Relaxed structures from a DFT study of the reaction Rh(acac)3* → Rh(acac)2* + acac* on Rh(111) precovered with 2.5 CH3 per nm²

They can include metastable forms and reference structures, such as a clean host or a free molecule. Learned potentials proposed many of the starting structures, and made any amorphous part.

A slab (C4H12Rh100), relaxed in rev-vdW-DF2 with the first 50 atoms held:
116
Lattice="13.4753 0 0 -6.7377 11.67 0 0 0 27.5" pbc="T T F"
Rh 0 1.556 6
Rh 2.695 1.556 6
Rh 5.39 1.556 6
Rh 8.085 1.556 6
Rh 10.78 1.556 6
Rh -1.347 3.89 6
Rh 1.348 3.89 6
Rh 4.043 3.89 6
Rh 6.738 3.89 6
Rh 9.433 3.89 6
Rh -2.695 6.224 6
Rh 0 6.224 6
Rh 2.695 6.224 6
Rh 5.39 6.224 6
Rh 8.085 6.224 6
Rh -4.043 8.558 6
Rh -1.347 8.558 6
Rh 1.348 8.558 6
Rh 4.043 8.558 6
Rh 6.738 8.558 6
Rh -5.39 10.892 6
Rh -2.695 10.892 6
Rh 0 10.892 6
Rh 2.695 10.892 6
Rh 5.39 10.892 6
Rh 1.348 0.778 8.2
Rh 4.043 0.778 8.2
Rh 6.738 0.778 8.2
Rh 9.433 0.778 8.2
Rh 12.128 0.778 8.2
Rh 0 3.112 8.2
Rh 2.695 3.112 8.2
Rh 5.39 3.112 8.2
Rh 8.085 3.112 8.2
Rh 10.78 3.112 8.2
Rh -1.347 5.446 8.2
Rh 1.348 5.446 8.2
Rh 4.043 5.446 8.2
Rh 6.738 5.446 8.2
Rh 9.433 5.446 8.2
Rh -2.695 7.78 8.2
Rh 0 7.78 8.2
Rh 2.695 7.78 8.2
Rh 5.39 7.78 8.2
Rh 8.085 7.78 8.2
Rh -4.043 10.114 8.2
Rh -1.347 10.114 8.2
Rh 1.348 10.114 8.2
Rh 4.043 10.114 8.2
Rh 6.738 10.114 8.2
Rh 0.006 0.002 10.364
Rh 10.778 0.004 10.364
Rh -1.348 2.346 10.37
Rh 1.348 2.333 10.357
Rh 4.046 2.327 10.356
Rh 6.736 2.326 10.355
Rh 9.435 2.335 10.356
Rh -2.688 4.674 10.384
Rh -0.01 4.666 10.371
Rh 2.691 4.667 10.36
Rh 5.391 4.666 10.357
Rh 8.091 4.668 10.358
Rh -4.036 7.003 10.363
Rh -1.349 7.007 10.362
Rh 1.342 7.004 10.36
Rh 4.041 7.003 10.356
Rh 6.741 7.004 10.357
Rh -5.375 9.332 10.375
Rh -2.69 9.348 10.378
Rh -0.012 9.342 10.392
Rh 2.69 9.338 10.353
Rh 5.393 9.338 10.357
Rh -4.029 11.665 10.374
Rh -1.345 11.661 10.388
Rh 1.335 11.664 10.374
Rh 0 1.552 12.524
Rh 2.688 1.575 12.52
Rh 5.398 1.574 12.521
Rh 8.094 1.575 12.523
Rh 10.781 1.551 12.527
Rh 1.357 3.891 12.523
Rh 4.047 3.895 12.527
Rh 6.737 3.892 12.528
Rh 9.427 3.888 12.525
Rh 0.033 6.218 12.523
Rh 2.706 6.223 12.528
Rh 5.388 6.224 12.526
Rh 8.054 6.205 12.524
Rh 1.363 8.547 12.521
Rh 4.049 8.557 12.524
Rh 6.732 8.556 12.527
Rh -5.404 10.894 12.526
Rh 2.713 10.895 12.525
Rh 5.392 10.888 12.53
Rh -1.341 3.885 12.648
Rh -2.696 6.207 12.56
Rh -4.06 8.557 12.565
Rh -1.332 8.562 12.568
Rh -2.711 10.932 12.644
Rh 0.029 10.897 12.642
C -2.718 7.736 14.209
H -2.732 6.702 14.643
H -1.812 8.238 14.637
H -3.605 8.262 14.647
C -1.313 3.893 14.733
C 0.401 10.938 14.697
C -2.995 11.16 14.702
H 1.473 11.05 14.927
H 4.003 0.514 15.009
H -4.038 10.95 14.984
H 6.581 0.118 15.114
H -0.821 2.974 15.082
H 11.126 3.926 15.1
H -0.752 4.772 15.083
H 0.039 9.99 15.122
H -2.32 10.445 15.192
